Relaxed structures: P4/nmm ZrS(001) on Fm-3m Ni(100)

1 cell of ZrS(001) on 2 of Ni(100), with [010] along [001]; the film is strained by −3.4% and −3.4% in the plane and +4.6% along its normal. The learned potential PET-MAD placed the film on the substrate, for up to three pairs of terminations. DFT then relaxed up to 6 Å on each side of the interface, with the rest of the substrate held and the rest of the film rigid, and the same atoms of each slab alone.

The interface (14 Ni, 6 S and 6 Zr atoms), relaxed in r2SCAN+rVV10:
26
Lattice="2.4529 2.4529 0 -2.4529 2.4529 0 0 0 40.32" pbc="T T F"
Ni 0 0 6.535
Ni 0 2.453 6.535
Ni -1.226 1.226 8.27
Ni 1.226 1.226 8.27
Ni 0 0 10.004
Ni 0 2.453 10.004
Ni -1.226 1.226 11.739
Ni 1.226 1.226 11.739
Ni 0 0 13.461
Ni 0 2.453 13.461
Ni -1.227 1.227 15.169
Ni 1.226 1.227 15.171
Ni 0 0 16.955
Ni 0 2.453 16.955
S -1.227 1.227 18.419
Zr 1.226 1.227 19.252
Zr -1.227 1.227 21.273
S 1.226 1.227 22.053
S -1.227 1.227 24.256
Zr 1.226 1.228 25.006
Zr 1.225 3.678 27.016
S 1.225 1.225 27.768
S 1.226 3.675 30.161
Zr -1.227 3.676 30.978
Zr 1.223 3.676 32.884
S 1.222 1.222 33.688

The strained slab of P4/nmm ZrS(001) alone (6 S and 6 Zr atoms), relaxed in r2SCAN+rVV10:
12
Lattice="2.4529 2.4529 0 -2.4529 2.4529 0 0 0 28.8" pbc="T T F"
S 1.226 3.676 6.804
Zr -1.227 3.677 7.682
Zr 1.226 3.676 9.644
S -1.227 3.676 10.43
S 1.226 3.679 12.643
Zr 1.226 1.227 13.394
Zr 1.225 3.677 15.403
S -1.228 3.676 16.156
S 1.226 3.674 18.549
Zr -1.227 3.674 19.365
Zr 1.223 3.675 21.272
S -1.231 3.674 22.076
